Relaxed structures: Immm Nb3B4(001) on Fm-3m YSe(100)

8 cells of Nb3B4(001) on 5 of YSe(100), with [1-10] along [01-3]; the film is strained by +2.2% and −2.7% in the plane and +0.3% along its normal. The learned potential PET-MAD placed the film on the substrate, for up to three pairs of terminations. DFT then relaxed up to 6 Å on each side of the interface, with the rest of the substrate held and the rest of the film rigid, and the same atoms of each slab alone.

The interface (64 B, 48 Nb, 25 Se and 25 Y atoms), relaxed in r2SCAN+rVV10:
162
Lattice="4.0599 8.1197 0 -8.1197 4.0599 0 0 0 40.32" pbc="T T F"
Se -2.03 2.028 6.967
Se -6.09 6.087 6.967
Se -2.03 6.088 6.967
Se 2.03 6.088 6.967
Se -2.03 10.147 6.967
Y -4.06 4.057 7.364
Y 0 4.057 7.364
Y -4.06 8.117 7.364
Y 0 8.117 7.364
Y -4.06 12.176 7.364
Y -2.03 2.024 9.941
Y -6.09 6.083 9.941
Y -2.03 6.083 9.941
Y 2.03 6.083 9.941
Y -2.03 10.143 9.941
Se -4.061 4.055 10.087
Se -0.001 4.055 10.087
Se -4.061 8.115 10.087
Se -0.001 8.115 10.087
Se -4.061 12.175 10.087
Y 0 0 12.878
Se -2.03 2.03 12.878
Y -4.06 4.06 12.878
Y 0 4.06 12.878
Se -6.09 6.09 12.878
Se -2.03 6.09 12.878
Se 2.03 6.09 12.878
Y -4.06 8.12 12.878
Y 0 8.12 12.878
Se -2.03 10.15 12.878
Se 0.023 4.047 15.676
Se -4.044 4.067 15.683
Se 0.026 8.11 15.707
Se -0.009 0.015 15.768
Y 2.069 6.059 15.818
Se -4.026 8.088 15.79
Y -2.035 10.164 15.771
Y -2.026 2.057 15.93
Y -6.079 6.077 15.874
Y -1.983 6.061 15.918
Y 0.079 3.867 18.457
Y -4.007 4.186 18.486
Y -0.081 8.287 18.534
Se -2.016 10.353 18.506
Se 1.996 5.938 18.588
Y 3.874 8.001 18.709
Se -1.776 6.056 18.818
Y -3.789 8.174 18.779
Se -2.135 2.039 18.893
Se -6.033 6.043 18.886
Nb -2.403 10.46 21.127
Nb 0.654 1.426 21.222
Nb 2.579 5.443 21.16
Nb -4.525 6.376 21.223
Nb -1.442 7.392 21.222
Nb 1.639 8.506 21.214
Nb -3.384 3.312 21.265
Nb -0.478 4.469 21.299
B -3.487 8.45 21.845
B 3.678 7.459 21.857
B -1.37 2.377 22.009
B 1.607 3.441 21.984
B -5.476 4.347 21.961
B -2.501 5.398 21.998
B 0.611 6.464 21.975
B -0.424 9.44 21.954
B -3.962 9.982 22.804
B -0.9 0.836 22.866
B -4.985 2.855 22.869
B -1.935 3.89 22.929
B 1.113 4.926 22.891
B -5.996 5.923 22.9
B -2.968 6.943 22.866
B 0.099 7.954 22.875
Nb -2.951 1.853 23.816
Nb 0.108 2.876 23.835
Nb -7.011 3.879 23.792
Nb -3.979 4.901 23.826
Nb -0.921 5.928 23.825
Nb 2.143 6.933 23.804
Nb -4.974 7.959 23.799
Nb -1.944 8.966 23.794
B -0.912 0.836 24.701
B -4.983 2.868 24.704
B -1.935 3.89 24.721
B 1.115 4.911 24.711
B -5.993 5.919 24.706
B -2.956 6.944 24.7
B 0.097 7.952 24.707
B -3.961 9.979 24.678
B -1.426 2.363 25.682
B 1.628 3.387 25.677
B -5.494 4.392 25.672
B -2.444 5.415 25.682
B 0.608 6.431 25.678
B 3.653 7.441 25.668
B -3.456 8.46 25.667
B -0.415 9.47 25.674
Nb 0.604 1.352 26.421
Nb -3.456 3.382 26.421
Nb -0.411 4.397 26.421
Nb 2.634 5.412 26.421
Nb -4.471 6.427 26.421
Nb -1.426 7.442 26.421
Nb 1.619 8.457 26.421
Nb -2.441 10.487 26.421
Nb -1.427 2.368 28.249
Nb 1.618 3.383 28.249
Nb -5.486 4.398 28.249
Nb -2.442 5.413 28.249
Nb 0.603 6.428 28.249
Nb 3.648 7.443 28.249
Nb -3.456 8.458 28.249
Nb -0.412 9.473 28.249
B 0.604 1.353 28.986
B -3.456 3.383 28.986
B -0.412 4.398 28.986
B 2.633 5.413 28.986
B -4.471 6.428 28.986
B -1.426 7.442 28.986
B 1.618 8.457 28.986
B -2.441 10.487 28.986
B -2.949 1.861 29.947
B 0.095 2.876 29.947
B -7.009 3.891 29.947
B -3.964 4.906 29.947
B -0.919 5.921 29.947
B 2.126 6.936 29.947
B -4.979 7.951 29.947
B -1.934 8.966 29.947
Nb -0.918 0.846 30.845
Nb -4.978 2.876 30.845
Nb -1.933 3.891 30.845
Nb 1.112 4.906 30.845
Nb -5.993 5.921 30.845
Nb -2.948 6.936 30.845
Nb 0.097 7.951 30.845
Nb -3.963 9.98 30.845
B -2.95 1.862 31.745
B 0.095 2.877 31.745
B -7.01 3.892 31.745
B -3.965 4.907 31.745
B -0.92 5.921 31.745
B 2.125 6.936 31.745
B -4.98 7.951 31.745
B -1.935 8.966 31.745
B 0.602 1.351 32.702
B -3.458 3.381 32.702
B -0.413 4.396 32.702
B 2.632 5.411 32.702
B -4.473 6.426 32.702
B -1.428 7.441 32.702
B 1.617 8.456 32.702
B -2.443 10.486 32.702
Nb -1.427 2.368 33.404
Nb 1.618 3.383 33.404
Nb -5.487 4.398 33.404
Nb -2.442 5.413 33.404
Nb 0.603 6.428 33.404
Nb 3.648 7.443 33.404
Nb -3.457 8.458 33.404
Nb -0.412 9.473 33.404

The strained slab of Immm Nb3B4(001) alone (64 B and 48 Nb atoms), relaxed in r2SCAN+rVV10:
112
Lattice="4.0599 8.1197 0 -8.1197 4.0599 0 0 0 25.6" pbc="T T F"
Nb 0.626 1.342 6.704
Nb -3.434 3.372 6.704
Nb -0.389 4.388 6.704
Nb 2.656 5.402 6.704
Nb -4.45 6.418 6.704
Nb -1.404 7.432 6.704
Nb 1.64 8.447 6.704
Nb -2.419 10.478 6.705
B -1.404 2.358 7.415
B 1.641 3.373 7.415
B -5.464 4.388 7.415
B -2.419 5.402 7.415
B 0.626 6.418 7.415
B 3.671 7.432 7.415
B -3.434 8.447 7.415
B -0.389 9.462 7.415
B -0.897 0.835 8.337
B -4.957 2.865 8.337
B -1.912 3.88 8.337
B 1.133 4.895 8.337
B -5.972 5.91 8.337
B -2.927 6.925 8.337
B 0.118 7.94 8.337
B -3.942 9.97 8.337
Nb -2.927 1.85 9.279
Nb 0.118 2.865 9.279
Nb -6.987 3.88 9.279
Nb -3.942 4.895 9.279
Nb -0.897 5.91 9.279
Nb 2.148 6.925 9.279
Nb -4.957 7.94 9.279
Nb -1.912 8.955 9.279
B -0.897 0.835 10.168
B -4.957 2.865 10.168
B -1.912 3.88 10.168
B 1.133 4.895 10.168
B -5.972 5.91 10.168
B -2.927 6.925 10.168
B 0.118 7.94 10.168
B -3.942 9.97 10.168
B -1.404 2.358 11.142
B 1.641 3.373 11.142
B -5.464 4.388 11.142
B -2.419 5.402 11.142
B 0.626 6.418 11.142
B 3.671 7.432 11.142
B -3.434 8.447 11.142
B -0.389 9.462 11.142
Nb 0.626 1.343 11.886
Nb -3.434 3.373 11.886
Nb -0.389 4.388 11.886
Nb 2.656 5.402 11.886
Nb -4.449 6.417 11.886
Nb -1.404 7.432 11.886
Nb 1.641 8.447 11.886
Nb -2.419 10.477 11.886
Nb -1.405 2.358 13.714
Nb 1.64 3.373 13.714
Nb -5.465 4.388 13.714
Nb -2.42 5.403 13.714
Nb 0.625 6.418 13.714
Nb 3.67 7.433 13.714
Nb -3.435 8.448 13.714
Nb -0.39 9.463 13.714
B 0.625 1.343 14.451
B -3.435 3.373 14.451
B -0.39 4.388 14.451
B 2.655 5.403 14.451
B -4.45 6.418 14.451
B -1.405 7.433 14.451
B 1.64 8.448 14.451
B -2.42 10.478 14.451
B -2.928 1.852 15.411
B 0.117 2.867 15.411
B -6.988 3.882 15.411
B -3.943 4.897 15.411
B -0.898 5.912 15.411
B 2.147 6.927 15.411
B -4.958 7.941 15.411
B -1.913 8.957 15.411
Nb -0.897 0.836 16.309
Nb -4.957 2.866 16.309
Nb -1.912 3.881 16.309
Nb 1.133 4.896 16.309
Nb -5.971 5.911 16.309
Nb -2.927 6.926 16.309
Nb 0.118 7.941 16.309
Nb -3.942 9.971 16.309
B -2.928 1.852 17.209
B 0.117 2.867 17.209
B -6.988 3.882 17.209
B -3.943 4.897 17.209
B -0.898 5.912 17.209
B 2.147 6.927 17.209
B -4.958 7.942 17.209
B -1.913 8.957 17.209
B 0.624 1.342 18.167
B -3.436 3.372 18.167
B -0.391 4.387 18.167
B 2.654 5.401 18.167
B -4.451 6.417 18.167
B -1.406 7.431 18.167
B 1.639 8.446 18.167
B -2.421 10.476 18.167
Nb -1.405 2.358 18.869
Nb 1.64 3.373 18.869
Nb -5.465 4.388 18.869
Nb -2.42 5.403 18.869
Nb 0.625 6.418 18.869
Nb 3.67 7.433 18.869
Nb -3.435 8.448 18.869
Nb -0.39 9.463 18.869
